Relaxed structures from a DFT study of interstitial Al in Al2O3 (R-3c)

They can include metastable forms, forms that only their symmetry keeps from distorting, and reference structures, such as a clean host or a free molecule. Many lattices were held, and may come from another functional. Learned potentials proposed many of the starting structures, and made any amorphous part.

A supercell with the defect (77 Al and 114 O atoms, charge +2, net moment 1 μB), relaxed in HSE06:
191
Lattice="4.7596 10.9917 -4.3321 7.1393 -9.6178 -4.3321 -11.8989 -1.374 -4.3321" pbc="T T T"
Al 0.015 0 -11.082
Al 0.01 -2.751 -10.603
Al -2.358 1.379 -10.598
Al 2.378 1.379 -10.587
O 1.656 -2.853 -9.759
O -0.7 -1.266 -9.767
O -3.289 -0.024 -9.789
O 1.467 0 -9.751
O -3.12 -5.364 -9.746
O -0.933 -4.105 -9.744
O -3.126 -2.829 -9.722
O 4.033 -1.271 -9.748
O 6.205 -0.019 -9.696
O -0.719 1.258 -9.749
O 4.019 1.253 -9.73
O -3.125 2.828 -9.722
O 1.652 2.862 -9.745
O -0.933 4.101 -9.746
O -3.116 5.365 -9.744
Al -4.769 -5.498 -8.906
Al -0.011 -5.476 -8.902
Al -2.313 -1.368 -8.943
Al 2.381 -1.38 -8.914
Al 7.151 -1.405 -8.897
Al 0.008 2.74 -8.906
Al -4.797 2.801 -8.943
Al 4.729 2.754 -8.897
Al -2.39 6.848 -8.901
Al -4.759 -0.001 -8.704
Al -4.752 -8.239 -8.421
Al -2.39 -4.126 -8.427
Al 2.383 -4.119 -8.428
Al 0.031 0.002 -8.441
Al 4.745 -0.018 -8.407
Al 9.543 -0.005 -8.408
Al -2.37 4.113 -8.427
Al 2.373 4.125 -8.422
Al -4.763 8.243 -8.428
O -3.832 -9.616 -7.585
O -6.409 -8.353 -7.574
O -1.66 -8.351 -7.58
O -4.032 -6.756 -7.579
O 0.736 -6.761 -7.583
O -6.22 -5.501 -7.581
O -1.46 -5.49 -7.58
O 3.303 -5.498 -7.588
O -4.037 -4.237 -7.585
O 0.727 -4.236 -7.588
O 5.489 -4.239 -7.585
O -6.437 -2.641 -7.627
O -1.674 -2.624 -7.583
O 3.109 -2.64 -7.594
O 7.872 -2.638 -7.574
O 0.927 -1.379 -7.59
O 5.683 -1.386 -7.574
O 10.447 -1.374 -7.574
O -1.633 -0.133 -7.627
O 3.108 -0.117 -7.574
O 7.873 -0.121 -7.594
O 0.736 1.485 -7.581
O 5.479 1.486 -7.594
O 10.258 1.491 -7.574
O -1.45 2.744 -7.585
O 3.3 2.747 -7.574
O -6.206 2.773 -7.627
O 8.068 2.756 -7.594
O -4.029 3.982 -7.582
O 0.729 4.007 -7.579
O 5.479 4.015 -7.574
O -6.407 5.613 -7.589
O -1.654 5.602 -7.58
O 3.105 5.61 -7.585
O -3.834 6.868 -7.588
O 0.924 6.859 -7.58
O -6.406 8.133 -7.594
O -1.651 8.139 -7.583
O -4.028 9.73 -7.588
O -3.955 -1.281 -7.5
O -6.269 -0.056 -7.499
O -4.051 1.337 -7.498
Al 7.14 1.374 -6.864
Al 4.754 -2.761 -6.75
Al 4.753 5.507 -6.75
Al -7.144 -6.867 -6.74
Al -2.382 -6.866 -6.735
Al 2.382 -6.837 -6.712
Al -4.817 -2.833 -6.74
Al 0.025 -2.76 -6.745
Al 9.526 -2.745 -6.739
Al -2.276 1.365 -6.739
Al 2.381 1.367 -6.74
Al -7.182 1.467 -6.74
Al -4.761 5.522 -6.745
Al -0.001 5.491 -6.735
Al -2.408 9.602 -6.712
Al -4.76 -5.534 -6.254
Al -0.009 -5.495 -6.256
Al 4.766 -5.497 -6.255
Al 2.374 -1.381 -6.271
Al 7.135 -1.395 -6.266
Al -4.758 -0.001 -6.326
Al -9.55 2.768 -6.254
Al 0.035 2.765 -6.253
Al 4.745 2.763 -6.266
Al -2.375 6.86 -6.256
Al 2.377 6.865 -6.255
Al 7.138 6.879 -6.271
Al -7.23 -1.418 -6.25
Al -2.295 -1.432 -6.25
Al -4.75 2.848 -6.25
Al 2.381 -9.618 -5.992
O -5.577 -1.606 -5.49
O -2.958 0.094 -5.489
O 6.385 0.112 -5.457
O -5.739 1.51 -5.488
O 6.426 2.658 -5.456
O 4.054 -9.732 -5.364
O 1.643 -8.112 -5.364
O 6.416 -8.128 -5.416
O -0.927 -6.868 -5.416
O 3.837 -6.855 -5.398
O -3.111 -5.61 -5.415
O 1.645 -5.605 -5.416
O 6.414 -5.61 -5.413
O -5.493 -4.059 -5.411
O -0.736 -4.004 -5.426
O 4.028 -4.018 -5.42
O -8.088 -2.78 -5.419
O 1.463 -2.755 -5.427
O 6.211 -2.754 -5.417
O -3.318 -2.741 -5.415
O -10.238 -1.483 -5.426
O -0.687 -1.494 -5.419
O 4.015 -1.508 -5.435
O -7.853 0.123 -5.414
O 1.673 0.113 -5.412
O -10.441 1.378 -5.415
O -0.876 1.393 -5.412
O 3.874 1.374 -5.389
O -3.104 2.618 -5.414
O 1.676 2.636 -5.414
O -7.906 2.665 -5.412
O -0.724 4.231 -5.415
O 4.031 4.242 -5.417
O -5.501 4.271 -5.419
O -3.303 5.485 -5.426
O 1.456 5.495 -5.413
O 6.207 5.521 -5.434
O -0.726 6.752 -5.416
O 4.027 6.765 -5.419
O 1.666 8.348 -5.399
O 6.403 8.355 -5.426
O 3.845 9.622 -5.416
Al 4.782 -8.22 -4.564
Al -2.379 -4.129 -4.572
Al 2.376 -4.119 -4.581
Al 4.733 -0.06 -4.611
Al -9.524 0.003 -4.571
Al 0.025 0 -4.569
Al -2.373 4.125 -4.571
Al 2.384 4.131 -4.574
Al 4.766 8.247 -4.581
Al 2.373 -6.848 -4.075
Al -4.763 -2.793 -4.088
Al 0.003 -2.752 -4.096
Al 4.747 -2.775 -4.108
Al -4.76 0.001 -4.079
Al -7.177 1.4 -4.088
Al -2.337 1.393 -4.088
Al 2.384 1.386 -4.095
Al 0.002 5.487 -4.09
Al 4.743 5.521 -4.108
O 0.921 -4.12 -3.262
O -1.652 -2.859 -3.256
O 3.103 -2.861 -3.257
O 0.73 -1.26 -3.256
O -1.461 -0.004 -3.252
O 3.326 0.014 -3.251
O 3.11 2.867 -3.253
O 3.106 -5.381 -3.242
O 0.737 1.262 -3.247
O -1.641 2.865 -3.247
O 0.926 4.122 -3.247
O 3.107 5.389 -3.249
O -4.045 -1.321 -3.141
O -6.261 0.042 -3.141
O -3.971 1.279 -3.142
Al -2.351 -1.391 -2.38
Al 2.359 -1.39 -2.412
Al 0.006 2.748 -2.403
Al 0.008 0.008 -1.924
